Computed properties of Ta3Pt2Ni (P21/m)

This crystal was modelled from Hf3Pt2Ni (P21/m; itself a constructed crystal) by replacing Hf by Zr, then replacing Zr by Ta.

How was it computed?
Our DFT code relaxed the cell in PBEsol, with our DFT code's soft PAW datasets, plane waves to 420 eV, Gaussian smearing of 0.1 eV. A copy was also relaxed with the hybrid HSE06 (our DFT code) and r2SCAN (our DFT code).

Computing times, on virtual CPUs of a shared AMD EPYC server
Method | k-points | One run
PBEsol (our DFT code) | 6×8×4 | 1.9 min on 1 CPU
TM (VASP) | 6×8×4 | not given
r2SCAN (our DFT code) | 6×8×4 | 1.9 min on 1 CPU
HSE06 (our DFT code) | 6×8×4 | 3.8 min on 8 CPUs
One run is the wall time to compute the 12-atom cell from scratch, at fixed geometry with those k-points, plus any analysis of its bands, orbitals and charges, which differs between methods.

A machine-learned potential finds that this structure, once disturbed, distorts and gains at least 16 meV per atom. The properties listed below are for a state with no moment on Ni. HSE06 tends to make a metal's bands too wide and its moments too large, so a GGA is often nearer to measurement. The density of states is a broadened average over interpolated bands, and can be 20% or more from the value at the Fermi level itself.

Where are the atoms?
The crystal is monoclinic, P21/m (No. 11), with a = 5.234 Å, b = 4.191 Å, c = 8.732 Å, β = 94.3°. Its sites are Ni 2e (0.298, 1/4, 0.127); Ta 2e (0.098, 3/4, 0.268), 2e (0.818, 1/4, 0.055), 2e (0.613, 1/4, 0.372); Pt 2e (0.419, 1/4, 0.824), 2e (0.149, 1/4, 0.459).

What is known of its stability?
At 0 K, PBEsol finds no imaginary vibration at the zone centre.

What does the calculation predict?
Property | Method and value
Formation energy (eV/atom) | PBEsol gives −0.415, HSE06 gives −0.496, r2SCAN gives −0.443
Volume per atom (Å³) | PBEsol gives 15.92, HSE06 gives 16.20, r2SCAN gives 16.22
Bulk modulus (GPa) | PBEsol gives 235, r2SCAN gives 238
Density of states within 0.4 eV of E_F (states/eV per atom) | PBEsol gives 0.84, HSE06 gives 0.43, r2SCAN gives 0.73

It has no band gap in PBEsol. It has none in HSE06 either. The machine-learned potential SevenNet-0 has no result, as it relaxes the crystal to another structure. The force field EAM has no result, as it relaxes the parent to another structure.